Relaxed structures: P63/mcm Ti5Si3(10-10) on F-43m BeSe(110)

1 cell of Ti5Si3(10-10) on 2 of BeSe(110), with [0001] along [001]; the film is strained by +1.0% and −2.0% in the plane and +0.7% along its normal. The learned potential PET-MAD placed the film on the substrate, for up to three pairs of terminations. DFT then relaxed up to 6 Å on each side of the interface, with the rest of the substrate held and the rest of the film rigid, and the same atoms of each slab alone.

The interface (20 Be, 20 Se, 12 Si and 20 Ti atoms), relaxed in r2SCAN+rVV10:
72
Lattice="0 5.1555 0 -7.291 0 0 0 0 43.2" pbc="T T F"
Se -7.289 1.208 6.847
Se -3.643 1.208 6.847
Be -5.466 2.209 7.395
Be -1.821 2.209 7.395
Be -7.288 0.011 8.725
Be -3.643 0.011 8.725
Se -5.467 3.871 8.788
Se -1.821 3.871 8.788
Se -7.29 1.28 10.595
Se -3.645 1.28 10.595
Be -5.467 2.573 10.617
Be -1.821 2.573 10.617
Be -3.646 0 12.416
Be 0 0 12.416
Se -5.468 3.867 12.416
Se -1.823 3.867 12.416
Se -3.646 1.289 14.239
Se 0 1.289 14.239
Be -5.468 2.578 14.239
Be -1.823 2.578 14.239
Be -3.646 0 16.061
Be 0 0 16.061
Se -5.468 3.867 16.061
Se -1.823 3.867 16.061
Se -3.646 1.289 17.884
Se 0 1.289 17.884
Be -5.468 2.578 17.884
Be -1.823 2.578 17.884
Be -7.28 0.008 19.719
Be -3.649 0.004 19.696
Se -5.465 3.865 19.687
Se -1.819 3.891 19.689
Be -1.809 2.539 21.42
Se -3.623 1.297 21.514
Be -5.479 2.59 21.5
Se -0.017 1.295 21.557
Se -5.477 4.063 23.212
Be -3.39 0.063 23.355
Se -1.715 3.621 23.383
Be -0.057 0.19 23.593
Ti -5.044 0.527 25.225
Ti -6.955 3.118 25.214
Ti -2.377 1.901 25.486
Ti -2.435 4.503 25.691
Si -0.171 0.594 25.938
Si -4.549 3.053 26.093
Si -3.789 0.715 27.444
Si -0.985 3.175 27.407
Ti -6.079 1.865 27.812
Ti -6.004 4.453 27.758
Ti -1.449 0.585 28.319
Ti -3.29 3.229 28.404
Si -6.813 0.558 29.948
Ti -0.606 3.145 29.943
Si -5.269 3.182 29.949
Ti -4.175 0.604 29.951
Ti -1.472 0.587 31.585
Ti -3.326 3.155 31.585
Ti -6.045 1.871 32.083
Ti -6.044 4.449 32.081
Si -3.828 0.581 32.489
Si -0.972 3.163 32.491
Si -0.167 0.58 33.865
Si -4.635 3.159 33.865
Ti -2.4 1.869 34.274
Ti -2.401 4.448 34.274
Ti -5.108 0.581 34.823
Ti -6.983 3.158 34.825
Ti -0.576 0.584 36.304
Ti -4.229 3.159 36.305
Si -3.174 0.581 36.431
Si -1.628 3.163 36.43

The strained slab of P63/mcm Ti5Si3(10-10) alone (12 Si and 20 Ti atoms), relaxed in r2SCAN+rVV10:
32
Lattice="0 5.1555 0 -7.291 0 0 0 0 25.6" pbc="T T F"
Ti -5.013 0.598 7.206
Ti -7.052 3.177 7.205
Ti -2.386 1.887 7.643
Ti -2.386 4.465 7.644
Si -0.158 0.598 7.865
Si -4.615 3.176 7.866
Si -3.791 0.598 9.421
Si -0.983 3.175 9.422
Ti -6.032 1.887 9.715
Ti -6.032 4.465 9.716
Ti -1.445 0.598 10.283
Ti -3.328 3.176 10.283
Si -6.804 0.6 11.894
Ti -4.182 0.597 11.909
Si -5.26 3.174 11.894
Ti -0.591 3.177 11.91
Ti -1.459 0.603 13.534
Ti -3.313 3.171 13.535
Ti -6.032 1.888 14.033
Ti -6.031 4.466 14.03
Si -3.815 0.597 14.438
Si -0.959 3.18 14.44
Si -0.154 0.596 15.815
Si -4.622 3.176 15.814
Ti -2.387 1.886 16.223
Ti -2.388 4.465 16.223
Ti -5.095 0.597 16.772
Ti -6.97 3.174 16.774
Ti -0.563 0.601 18.254
Ti -4.216 3.176 18.255
Si -3.161 0.597 18.381
Si -1.615 3.179 18.38

The interface (20 Be, 20 Se, 12 Si and 20 Ti atoms), relaxed in r2SCAN+rVV10:
72
Lattice="0 5.1555 0 -7.291 0 0 0 0 43.2" pbc="T T F"
Se -7.289 1.208 6.662
Se -3.643 1.208 6.662
Be -5.466 2.209 7.209
Be -1.821 2.209 7.209
Be -7.288 0.011 8.54
Be -3.643 0.011 8.54
Se -5.467 3.871 8.602
Se -1.821 3.871 8.602
Se -7.29 1.28 10.409
Se -3.645 1.28 10.409
Be -5.467 2.573 10.431
Be -1.821 2.573 10.431
Be -3.646 0 12.23
Be 0 0 12.23
Se -5.468 3.867 12.23
Se -1.823 3.867 12.23
Se -3.646 1.289 14.053
Se 0 1.289 14.053
Be -5.468 2.578 14.053
Be -1.823 2.578 14.053
Be -3.646 0 15.876
Be 0 0 15.876
Se -5.468 3.867 15.876
Se -1.823 3.867 15.876
Se -3.646 1.289 17.698
Se 0 1.289 17.698
Be -5.468 2.578 17.698
Be -1.823 2.578 17.698
Be -3.652 0.005 19.529
Se -5.466 3.866 19.512
Se -1.825 3.879 19.494
Be -7.286 5.154 19.516
Be -1.824 2.541 21.245
Se -0.003 1.294 21.327
Be -5.461 2.541 21.304
Se -3.638 1.296 21.363
Se -1.78 3.864 23.043
Se -5.486 3.909 23.053
Be -0.014 0.033 23.18
Be -3.612 0.085 23.267
Si -4.222 3.616 25.149
Si -7.005 1.085 25.17
Ti -1.997 2.371 25.316
Ti -1.985 4.915 25.41
Ti -4.582 1.05 25.9
Ti -6.577 3.647 26.027
Si -2.743 1.104 27.564
Si -1.261 3.597 27.568
Ti -0.138 1.037 27.651
Ti -3.91 3.661 27.65
Ti -4.716 1.074 29.213
Ti -6.592 3.636 29.233
Ti -2.009 2.352 29.748
Ti -2.005 4.933 29.724
Si -7.074 1.065 30.148
Si -4.229 3.644 30.15
Si -3.429 1.062 31.545
Si -0.583 3.643 31.544
Ti -5.653 2.354 31.935
Ti -5.651 4.931 31.94
Ti -1.08 1.062 32.446
Ti -2.93 3.638 32.446
Ti -3.742 1.063 34.048
Ti -0.269 3.643 34.047
Si -6.437 1.07 34.084
Si -4.865 3.641 34.084
Ti -1.058 1.074 35.76
Ti -2.95 3.654 35.759
Ti -5.656 2.359 36.219
Ti -5.65 4.936 36.212
Si -3.456 1.078 36.605
Si -0.559 3.656 36.604

The strained slab of P63/mcm Ti5Si3(10-10) alone (12 Si and 20 Ti atoms), relaxed in r2SCAN+rVV10:
32
Lattice="0 5.1555 0 -7.291 0 0 0 0 25.6" pbc="T T F"
Si -7.069 1.045 7.026
Si -4.196 3.624 7.025
Ti -1.989 2.333 7.395
Ti -1.986 4.91 7.399
Ti -4.703 1.045 7.913
Ti -6.562 3.623 7.914
Si -2.773 1.046 9.537
Si -1.201 3.618 9.537
Ti -0.104 1.041 9.582
Ti -3.87 3.622 9.583
Ti -4.698 1.044 11.197
Ti -6.567 3.62 11.197
Ti -1.987 2.332 11.69
Ti -1.987 4.909 11.686
Si -7.056 1.043 12.102
Si -4.21 3.622 12.104
Si -3.41 1.04 13.499
Si -0.564 3.621 13.498
Ti -5.634 2.332 13.89
Ti -5.632 4.908 13.894
Ti -1.061 1.04 14.4
Ti -2.911 3.616 14.4
Si -6.418 1.048 16.038
Ti -3.723 1.04 16.002
Si -4.847 3.619 16.038
Ti -0.25 3.62 16.001
Ti -1.039 1.051 17.714
Ti -2.932 3.632 17.713
Ti -5.637 2.337 18.173
Ti -5.631 4.914 18.166
Si -3.437 1.056 18.559
Si -0.54 3.634 18.558

The interface (20 Be, 20 Se, 12 Si and 20 Ti atoms), relaxed in r2SCAN+rVV10:
72
Lattice="0 5.1555 0 -7.291 0 0 0 0 43.2" pbc="T T F"
Se -7.289 1.208 6.622
Se -3.643 1.208 6.622
Be -5.466 2.209 7.17
Be -1.821 2.209 7.17
Be -7.288 0.011 8.5
Be -3.643 0.011 8.5
Se -5.467 3.871 8.562
Se -1.821 3.871 8.562
Se -7.29 1.28 10.369
Se -3.645 1.28 10.369
Be -5.467 2.573 10.391
Be -1.821 2.573 10.391
Be -3.646 0 12.191
Be 0 0 12.191
Se -5.468 3.867 12.191
Se -1.823 3.867 12.191
Se -3.646 1.289 14.013
Se 0 1.289 14.013
Be -5.468 2.578 14.013
Be -1.823 2.578 14.013
Be -3.646 0 15.836
Be 0 0 15.836
Se -5.468 3.867 15.836
Se -1.823 3.867 15.836
Se -3.646 1.289 17.659
Se 0 1.289 17.659
Be -5.468 2.578 17.659
Be -1.823 2.578 17.659
Be -7.274 0.008 19.502
Se -5.465 3.854 19.487
Se -1.811 3.878 19.454
Be -3.647 5.146 19.478
Be -1.796 2.532 21.207
Se -3.622 1.296 21.304
Be -5.463 2.559 21.308
Se -7.282 1.276 21.354
Se -1.825 3.72 23.023
Be -3.533 5.049 22.994
Se -5.414 3.978 23.077
Be -0.052 5.097 23.195
Si -0.754 0.176 25.414
Ti -1.885 2.584 25.441
Si -6.564 2.262 25.47
Ti -5.492 4.973 25.452
Ti -4.595 2.477 27.044
Ti -2.745 5.093 26.986
Ti -0.031 3.785 27.454
Ti -0.036 1.2 27.65
Si -2.254 2.529 27.942
Si -5.084 5.037 27.947
Si -5.895 2.532 29.346
Si -1.455 5.016 29.336
Ti -3.667 1.203 29.729
Ti -3.675 3.777 29.751
Ti -0.956 2.475 30.263
Ti -6.39 5.082 30.257
Ti -5.549 2.502 31.883
Si -2.904 2.491 31.883
Si -4.441 5.071 31.883
Ti -1.795 5.054 31.883
Ti -0.964 2.488 33.484
Ti -6.381 5.071 33.485
Ti -3.674 1.201 34.059
Ti -3.672 3.779 34.055
Si -5.918 2.496 34.37
Si -1.428 5.068 34.371
Si -2.255 2.493 35.906
Si -5.088 5.067 35.911
Ti -0.027 1.201 36.144
Ti -0.026 3.78 36.148
Ti -4.678 2.49 36.575
Ti -2.665 5.07 36.577

The strained slab of P63/mcm Ti5Si3(10-10) alone (12 Si and 20 Ti atoms), relaxed in r2SCAN+rVV10:
32
Lattice="0 5.1555 0 -7.291 0 0 0 0 25.6" pbc="T T F"
Si -6.533 2.403 7.186
Si -0.761 5.136 7.186
Ti -1.838 2.518 7.322
Ti -5.457 5.022 7.321
Ti -4.584 2.472 8.821
Ti -2.709 5.067 8.821
Ti -0.001 3.77 9.318
Ti -0.001 1.192 9.374
Si -2.236 2.491 9.773
Si -5.057 5.048 9.773
Si -5.87 2.496 11.144
Si -1.424 5.043 11.144
Ti -3.647 1.193 11.549
Ti -3.648 3.77 11.556
Ti -0.923 2.474 12.072
Ti -6.37 5.064 12.071
Ti -5.524 2.494 13.69
Si -2.879 2.483 13.689
Ti -1.77 5.046 13.689
Si -4.416 5.062 13.689
Ti -0.939 2.479 15.29
Ti -6.356 5.062 15.292
Ti -3.649 1.193 15.865
Ti -3.647 3.77 15.861
Si -5.893 2.488 16.177
Si -1.403 5.059 16.177
Si -2.23 2.484 17.713
Si -5.063 5.058 17.717
Ti -0.002 1.193 17.95
Ti -0.001 3.772 17.955
Ti -4.653 2.482 18.381
Ti -2.64 5.062 18.384
